Relaxed structures: Pbam Ru5Si3(100) on Pm-3m LiTl(111)

2 cells of Ru5Si3(100) on 4 of LiTl(111), with [001] along [1-21]; the film is strained by +4.6% and −0.8% in the plane and −1.7% along its normal. The learned potential PET-MAD placed the film on the substrate, for up to three pairs of terminations. DFT then relaxed up to 6 Å on each side of the interface, with the rest of the substrate held and the rest of the film rigid, and the same atoms of each slab alone.

The interface (24 Li, 50 Ru, 30 Si and 24 Tl atoms), relaxed in r2SCAN+rVV10:
128
Lattice="0 8.4012 0 -9.7008 0 0 0 0 38.4" pbc="T T F"
Tl -4.857 2.798 7.476
Tl -0.006 2.798 7.476
Tl -7.282 6.999 7.476
Tl -2.431 6.999 7.476
Li -7.279 1.396 8.456
Li -2.429 1.396 8.456
Li -4.854 5.597 8.456
Li -0.004 5.597 8.456
Tl -7.281 4.197 9.229
Tl -2.43 4.197 9.229
Tl -4.855 8.397 9.229
Tl -0.005 8.397 9.229
Li -4.856 2.799 10.448
Li -0.005 2.799 10.448
Li -7.281 7 10.448
Li -2.431 7 10.448
Tl -7.28 1.399 11.282
Tl -2.43 1.399 11.282
Tl -4.855 5.6 11.282
Tl -0.004 5.6 11.282
Li -4.852 0.003 12.323
Li -0.002 0.003 12.323
Li -7.277 4.203 12.323
Li -2.427 4.203 12.323
Tl -7.258 7.085 13.311
Tl -9.674 2.777 13.427
Tl -4.915 2.787 13.507
Tl -2.491 6.997 13.498
Li -4.963 5.611 14.205
Li -2.393 1.412 14.312
Li -9.692 5.613 14.36
Li -7.302 1.401 14.696
Tl -4.797 0 15.106
Tl -2.605 4.215 15.126
Tl -7.262 4.205 15.309
Tl -9.686 8.298 15.297
Li -7.127 7.001 16.093
Li -0.239 3.538 16.271
Li -4.872 2.477 16.84
Li -2.27 6.821 16.796
Tl -4.822 5.412 17.05
Tl -1.953 1.391 17.155
Tl -8.414 1.728 17.436
Tl -9.424 5.869 17.575
Li -4.523 8.22 17.779
Li -2.689 3.956 18.209
Li -7.352 4.05 18.422
Li -7.61 7.901 18.695
Ru -0.785 8.003 19.148
Ru -0.317 3.624 19.172
Si -5.783 1.741 19.417
Ru -3.4 6.154 19.383
Ru -3.287 1.647 19.457
Si -6.073 6.019 19.526
Ru -5.049 3.9 20.057
Ru -8.199 1.719 20.16
Si -1.224 5.847 20.232
Ru -5.07 8.05 20.242
Ru -8.492 5.913 20.326
Si -1.019 1.678 20.444
Ru -2.427 3.848 21.038
Si -7.211 3.866 21.087
Si -7.232 7.981 21.173
Ru -2.447 8.012 21.184
Ru -9.513 8.183 21.709
Si -3.631 1.719 21.84
Ru -9.487 3.677 21.759
Si -3.635 5.914 21.797
Ru -6.127 1.751 21.903
Ru -6.14 5.917 21.919
Ru -4.611 3.818 22.735
Ru -1.202 5.932 22.667
Si -8.499 1.722 22.848
Ru -1.34 1.74 22.824
Ru -4.64 8.041 22.803
Si -8.498 5.909 22.861
Ru -7.291 3.83 23.573
Si -2.408 3.88 23.555
Ru -7.316 8.019 23.581
Si -2.42 7.977 23.616
Si -5.991 1.744 24.323
Si -5.994 5.931 24.349
Ru -3.491 1.72 24.417
Ru -0.211 3.851 24.377
Ru -3.491 5.92 24.417
Ru -0.211 8.052 24.377
Ru -8.335 1.721 25.289
Ru -5.063 3.848 25.326
Ru -8.335 5.922 25.289
Ru -5.063 8.049 25.326
Si -1.127 1.737 25.433
Si -1.127 5.938 25.433
Si -7.253 3.824 26.139
Ru -2.402 3.826 26.135
Si -7.253 8.025 26.139
Ru -2.402 8.026 26.135
Ru -6.12 1.731 26.936
Si -3.655 1.727 26.875
Ru -6.12 5.931 26.936
Si -3.655 5.927 26.875
Ru -9.454 3.823 26.967
Ru -9.454 8.024 26.967
Si -8.508 1.726 27.905
Ru -1.345 1.726 27.899
Ru -4.578 3.827 27.899
Si -8.508 5.927 27.905
Ru -1.345 5.926 27.899
Ru -4.578 8.027 27.899
Ru -7.222 3.832 28.567
Si -2.318 3.825 28.617
Ru -7.222 8.033 28.567
Si -2.318 8.026 28.617
Si -5.955 1.726 29.328
Si -5.955 5.926 29.328
Ru -3.574 1.723 29.616
Ru -0.093 3.832 29.595
Ru -3.574 5.924 29.616
Ru -0.093 8.032 29.595
Ru -8.2 1.733 30.272
Ru -8.2 5.934 30.272
Si -1.134 1.731 30.429
Ru -5.08 3.82 30.432
Si -1.134 5.932 30.429
Ru -5.08 8.02 30.432
Ru -2.546 3.825 30.916
Ru -2.546 8.026 30.916
Si -7.421 3.835 30.99
Si -7.421 8.036 30.99

The strained slab of Pbam Ru5Si3(100) alone (50 Ru and 30 Si atoms), relaxed in r2SCAN+rVV10:
80
Lattice="0 8.4012 0 -9.7008 0 0 0 0 25.6" pbc="T T F"
Ru -0.527 3.837 6.985
Ru -0.527 8.036 6.986
Si -6.284 1.727 7.082
Si -6.279 5.928 7.079
Ru -3.675 1.73 7.204
Ru -3.674 5.931 7.204
Ru -5.049 3.828 7.78
Ru -5.049 8.029 7.78
Si -1.344 1.736 7.861
Si -1.343 5.935 7.864
Ru -8.524 1.727 8.004
Ru -8.52 5.928 7.998
Si -7.238 3.826 8.674
Si -7.238 8.028 8.674
Ru -2.444 3.835 8.779
Ru -2.444 8.036 8.779
Ru -9.525 3.833 9.406
Ru -9.525 8.026 9.406
Ru -6.154 1.726 9.519
Si -3.651 1.731 9.519
Ru -6.154 5.926 9.518
Si -3.652 5.931 9.519
Ru -1.297 1.734 10.339
Ru -1.301 5.934 10.342
Ru -4.655 3.826 10.397
Ru -4.655 8.027 10.397
Si -8.509 1.726 10.473
Si -8.509 5.927 10.471
Ru -7.328 3.823 11.192
Si -2.449 3.827 11.246
Ru -7.328 8.024 11.192
Si -2.45 8.03 11.246
Si -6.017 1.74 11.958
Ru -0.233 3.853 12.011
Si -6.017 5.941 11.957
Ru -0.233 8.053 12.011
Ru -3.513 1.722 12.05
Ru -3.513 5.922 12.05
Ru -8.357 1.723 12.923
Ru -8.357 5.923 12.923
Ru -5.085 3.85 12.96
Ru -5.085 8.05 12.96
Si -1.149 1.739 13.067
Si -1.149 5.939 13.067
Si -7.275 3.826 13.773
Ru -2.424 3.827 13.769
Si -7.275 8.026 13.773
Ru -2.424 8.028 13.769
Si -3.676 1.728 14.509
Si -3.676 5.929 14.509
Ru -6.142 1.732 14.57
Ru -9.476 3.825 14.601
Ru -6.142 5.933 14.57
Ru -9.476 8.026 14.601
Si -8.53 1.728 15.539
Ru -1.367 1.728 15.533
Ru -4.6 3.829 15.533
Si -8.53 5.928 15.539
Ru -1.367 5.928 15.533
Ru -4.6 8.029 15.533
Ru -7.244 3.834 16.201
Ru -7.244 8.034 16.201
Si -2.34 3.827 16.251
Si -2.34 8.028 16.251
Si -5.977 1.728 16.962
Si -5.977 5.928 16.962
Ru -0.115 3.834 17.229
Ru -0.115 8.034 17.229
Ru -3.596 1.725 17.25
Ru -3.596 5.926 17.25
Ru -8.222 1.735 17.906
Ru -8.222 5.936 17.906
Si -1.156 1.733 18.063
Ru -5.102 3.821 18.066
Si -1.156 5.934 18.063
Ru -5.102 8.022 18.066
Si -7.444 3.837 18.624
Ru -2.568 3.827 18.55
Si -7.444 8.037 18.624
Ru -2.568 8.028 18.55

The interface (24 Li, 50 Ru, 30 Si and 24 Tl atoms), relaxed in r2SCAN+rVV10:
128
Lattice="0 8.4012 0 -9.7008 0 0 0 0 38.4" pbc="T T F"
Tl -4.857 2.798 7.414
Tl -0.006 2.798 7.414
Tl -7.282 6.999 7.414
Tl -2.431 6.999 7.414
Li -7.279 1.396 8.393
Li -2.429 1.396 8.393
Li -4.854 5.597 8.393
Li -0.004 5.597 8.393
Tl -7.281 4.197 9.166
Tl -2.43 4.197 9.166
Tl -4.855 8.397 9.166
Tl -0.005 8.397 9.166
Li -4.856 2.799 10.385
Li -0.005 2.799 10.385
Li -7.281 7 10.385
Li -2.431 7 10.385
Tl -7.28 1.399 11.22
Tl -2.43 1.399 11.22
Tl -4.855 5.6 11.22
Tl -0.004 5.6 11.22
Li -4.852 0.003 12.261
Li -0.002 0.003 12.261
Li -7.277 4.203 12.261
Li -2.427 4.203 12.261
Tl -9.639 2.866 13.354
Tl -4.837 2.863 13.424
Tl -7.169 7.091 13.415
Tl -2.473 7.086 13.481
Li -0.039 5.682 13.999
Li -2.216 1.492 14.387
Li -7.235 1.454 14.476
Li -4.823 5.703 14.778
Tl -7.365 4.366 14.959
Tl -2.422 4.236 15.19
Tl -4.584 0.215 15.302
Tl -9.623 8.354 15.309
Li -9.544 2.909 16.424
Li -5.158 3.089 16.453
Li -6.85 7.194 16.484
Tl -0.139 5.662 16.76
Tl -1.913 1.219 17.345
Tl -7.426 1.324 17.42
Li -7.427 4.742 17.634
Tl -4.759 5.485 17.822
Li -2.181 3.84 18.09
Li -2.235 6.943 18.05
Li -4.754 0.953 18.194
Li -9.202 7.656 18.651
Ru -9.629 2.083 19.185
Ru -9.577 4.564 19.255
Ru -6.628 3.185 19.427
Ru -6.481 7.417 19.365
Si -4.264 3.159 19.702
Si -4.139 7.436 19.769
Ru -2.54 1.031 20.071
Si -7.589 1.02 20.235
Si -7.54 5.415 20.201
Ru -2.573 5.385 20.198
Si -1.375 3.256 20.797
Ru -5.17 5.254 20.84
Ru -5.162 1.127 20.859
Si -1.387 7.392 20.869
Ru -8.655 7.399 21.185
Ru -8.42 3.221 21.272
Ru -0.325 1.21 21.734
Ru -0.32 5.23 21.815
Ru -3.552 3.188 21.939
Si -6.153 7.392 21.878
Si -6.072 3.196 21.953
Ru -3.655 7.425 22.031
Ru -7.329 1.05 22.707
Si -2.449 1.093 22.705
Ru -7.317 5.345 22.707
Si -2.465 5.327 22.715
Ru -4.691 1.164 23.477
Ru -4.686 5.254 23.469
Ru -1.272 7.421 23.461
Si -8.56 3.217 23.601
Ru -1.353 3.208 23.558
Si -8.505 7.413 23.564
Ru -9.495 1.128 24.433
Ru -6.219 3.199 24.391
Ru -9.495 5.329 24.433
Ru -6.16 7.397 24.358
Si -3.731 3.213 24.541
Si -3.731 7.413 24.541
Si -7.304 1.1 25.246
Ru -2.454 1.097 25.245
Si -7.304 5.3 25.246
Ru -2.454 5.297 25.245
Si -1.183 3.184 25.952
Si -1.183 7.385 25.952
Ru -5.114 1.067 26.056
Ru -8.394 3.198 26.096
Ru -5.114 5.267 26.056
Ru -8.394 7.398 26.096
Ru -3.603 3.186 26.917
Ru -3.603 7.386 26.917
Ru -0.236 1.085 27.019
Si -6.074 3.175 26.969
Ru -0.236 5.286 27.019
Si -6.074 7.375 26.969
Ru -7.308 1.089 27.812
Si -2.441 1.083 27.752
Ru -7.308 5.289 27.812
Si -2.441 5.283 27.752
Ru -1.384 3.185 28.508
Ru -1.384 7.385 28.508
Ru -4.569 1.087 28.619
Si -8.619 3.184 28.552
Ru -4.569 5.288 28.619
Si -8.619 7.385 28.552
Ru -5.959 3.189 29.332
Ru -5.959 7.39 29.332
Ru -9.581 1.082 29.652
Ru -9.581 5.283 29.652
Si -7.2 1.084 30.207
Ru -2.434 1.09 30.232
Si -7.2 5.284 30.207
Ru -2.434 5.29 30.232
Si -3.774 3.187 30.31
Si -3.774 7.388 30.31
Si -0.831 3.181 30.768
Si -0.831 7.382 30.768
Ru -8.108 3.184 30.928
Ru -8.108 7.385 30.928
Ru -5.061 1.093 31.093
Ru -5.061 5.294 31.093

The strained slab of Pbam Ru5Si3(100) alone (50 Ru and 30 Si atoms), relaxed in r2SCAN+rVV10:
80
Lattice="0 8.4012 0 -9.7008 0 0 0 0 25.6" pbc="T T F"
Ru -9.673 2.021 6.944
Ru -9.671 4.547 6.941
Ru -6.554 3.285 6.991
Ru -6.441 7.484 7.079
Si -4.179 3.286 7.256
Si -4.049 7.488 7.288
Si -7.487 1.212 7.712
Si -7.489 5.357 7.711
Ru -2.457 1.14 7.79
Ru -2.459 5.439 7.789
Ru -5.062 1.195 8.356
Ru -5.062 5.379 8.356
Si -1.273 7.487 8.36
Si -1.347 3.289 8.459
Ru -8.523 7.486 8.639
Ru -8.451 3.283 8.854
Ru -0.206 1.163 9.37
Si -6.076 3.286 9.41
Ru -0.208 5.409 9.368
Ru -3.561 3.289 9.53
Si -6.015 7.487 9.464
Ru -3.56 7.489 9.567
Ru -7.24 1.129 10.223
Ru -7.24 5.434 10.223
Si -2.365 1.173 10.263
Si -2.365 5.408 10.263
Ru -4.604 1.204 11.008
Ru -4.604 5.378 11.009
Ru -1.275 3.292 11.057
Si -8.462 7.498 11.054
Ru -1.247 7.493 11.068
Si -8.459 3.304 11.18
Ru -6.121 3.279 11.892
Ru -6.112 7.479 11.922
Ru -9.412 1.211 11.98
Ru -9.412 5.411 11.98
Si -3.648 3.295 12.087
Si -3.648 7.496 12.087
Si -7.222 1.183 12.792
Ru -2.372 1.18 12.791
Si -7.222 5.383 12.792
Ru -2.372 5.38 12.791
Si -1.101 3.267 13.498
Si -1.101 7.467 13.498
Ru -5.032 1.149 13.603
Ru -8.312 3.281 13.643
Ru -5.032 5.35 13.603
Ru -8.312 7.481 13.643
Si -5.991 3.257 14.516
Ru -3.521 3.268 14.464
Si -5.991 7.458 14.516
Ru -3.521 7.469 14.464
Ru -0.154 1.168 14.566
Ru -0.154 5.369 14.566
Si -2.358 1.165 15.299
Si -2.358 5.366 15.299
Ru -7.226 1.171 15.358
Ru -7.226 5.372 15.358
Si -8.537 3.267 16.099
Ru -1.302 3.267 16.054
Si -8.537 7.468 16.099
Ru -1.302 7.468 16.054
Ru -4.486 1.17 16.165
Ru -4.486 5.37 16.165
Ru -5.877 3.272 16.879
Ru -5.877 7.473 16.879
Ru -9.499 1.165 17.199
Ru -9.499 5.365 17.199
Si -7.118 1.166 17.753
Ru -2.352 1.173 17.779
Si -7.118 5.367 17.753
Ru -2.352 5.373 17.779
Si -3.691 3.27 17.857
Si -3.691 7.47 17.857
Si -0.748 3.264 18.314
Si -0.748 7.464 18.314
Ru -8.026 3.267 18.474
Ru -8.026 7.467 18.474
Ru -4.979 1.176 18.64
Ru -4.979 5.377 18.64

The interface (24 Li, 50 Ru, 30 Si and 24 Tl atoms), relaxed in r2SCAN+rVV10:
128
Lattice="0 8.4012 0 -9.7008 0 0 0 0 38.4" pbc="T T F"
Li -7.288 4.195 7.39
Li -2.438 4.195 7.39
Li -4.863 8.395 7.39
Li -0.012 8.395 7.39
Tl -4.859 2.795 8.288
Tl -0.008 2.795 8.288
Tl -7.284 6.995 8.288
Tl -2.433 6.995 8.288
Li -7.282 1.395 9.195
Li -2.431 1.395 9.195
Li -4.857 5.596 9.195
Li -0.006 5.596 9.195
Tl -7.284 4.196 10.203
Tl -2.434 4.196 10.203
Tl -4.859 8.397 10.203
Tl -0.009 8.397 10.203
Li -4.858 2.797 11.241
Li -0.008 2.797 11.241
Li -7.284 6.998 11.241
Li -2.433 6.998 11.241
Tl -7.282 1.396 12.174
Tl -2.431 1.396 12.174
Tl -4.856 5.596 12.174
Tl -0.006 5.596 12.174
Li -2.416 4.17 13.014
Li -4.889 8.4 13.03
Li -7.271 4.242 13.241
Li -0.033 0.008 13.323
Tl -4.873 2.81 14.093
Tl -2.539 6.962 14.114
Tl -9.695 2.82 14.229
Tl -7.291 7.035 14.28
Li -2.376 1.319 14.96
Li -0.149 5.829 15.194
Li -4.933 5.559 15.256
Li -7.288 1.568 15.355
Tl -4.853 0.062 15.813
Tl -2.444 4.08 15.817
Tl -7.54 4.458 16.216
Tl -9.575 0.102 16.512
Li -4.832 3.019 16.967
Li -2.954 6.822 17.144
Li -9.311 2.87 17.502
Tl -2.307 1.33 17.645
Li -7.686 7.11 17.754
Tl -0.883 5.355 18.019
Tl -5.474 5.45 18.209
Tl -6.199 1.08 18.271
Ru -8.719 0.947 19.204
Ru -8.198 5.04 19.24
Ru -1.413 7.604 19.426
Ru -1.251 3.113 19.568
Si -3.83 3.27 19.575
Si -3.988 7.49 19.577
Ru -6.267 3.186 20.169
Ru -3.071 5.375 20.198
Ru -3.147 1.158 20.304
Ru -6.49 7.335 20.29
Si -8.894 7.266 20.382
Si -8.734 3.052 20.497
Si -5.337 1.054 21.226
Si -5.278 5.294 21.201
Ru -0.513 5.317 21.16
Ru -0.588 1.054 21.286
Ru -7.613 1.173 21.774
Ru -7.563 5.143 21.815
Si -1.742 7.355 21.841
Si -1.737 3.173 21.912
Ru -4.215 3.199 21.998
Ru -4.24 7.388 21.964
Ru -2.704 5.279 22.837
Ru -9.025 7.393 22.798
Ru -2.742 1.07 22.893
Ru -9.131 3.189 22.882
Si -6.618 3.159 22.902
Si -6.606 7.351 22.895
Ru -5.42 1.067 23.646
Si -0.505 5.319 23.647
Si -0.524 1.051 23.71
Ru -5.392 5.288 23.651
Si -4.102 3.198 24.42
Si -4.094 7.385 24.407
Ru -8.012 1.102 24.455
Ru -1.591 3.172 24.495
Ru -8.012 5.303 24.455
Ru -1.591 7.373 24.495
Ru -3.163 1.1 25.405
Ru -6.435 3.173 25.367
Ru -3.163 5.3 25.405
Ru -6.435 7.374 25.367
Si -8.928 3.189 25.512
Si -8.928 7.39 25.512
Si -5.353 1.075 26.217
Ru -0.502 1.077 26.213
Si -5.353 5.276 26.217
Ru -0.502 5.278 26.213
Ru -7.553 1.075 27.045
Ru -4.22 3.183 27.014
Si -1.754 3.179 26.954
Ru -7.553 5.275 27.045
Ru -4.22 7.383 27.014
Si -1.754 7.379 26.954
Ru -2.678 1.078 27.978
Ru -9.146 3.178 27.977
Si -6.607 3.178 27.984
Ru -2.678 5.279 27.978
Ru -9.146 7.378 27.977
Si -6.607 7.379 27.984
Ru -5.322 1.083 28.645
Ru -5.322 5.284 28.645
Si -0.418 1.077 28.695
Si -0.418 5.278 28.695
Si -4.055 3.178 29.406
Si -4.055 7.378 29.406
Ru -7.894 1.083 29.673
Ru -1.674 3.175 29.695
Ru -7.894 5.284 29.673
Ru -1.674 7.376 29.695
Ru -6.3 3.185 30.35
Ru -6.3 7.386 30.35
Ru -3.18 1.071 30.511
Si -8.934 3.183 30.508
Ru -3.18 5.272 30.511
Si -8.934 7.384 30.508
Ru -0.646 1.077 30.994
Ru -0.646 5.277 30.994
Si -5.521 1.087 31.068
Si -5.521 5.287 31.068
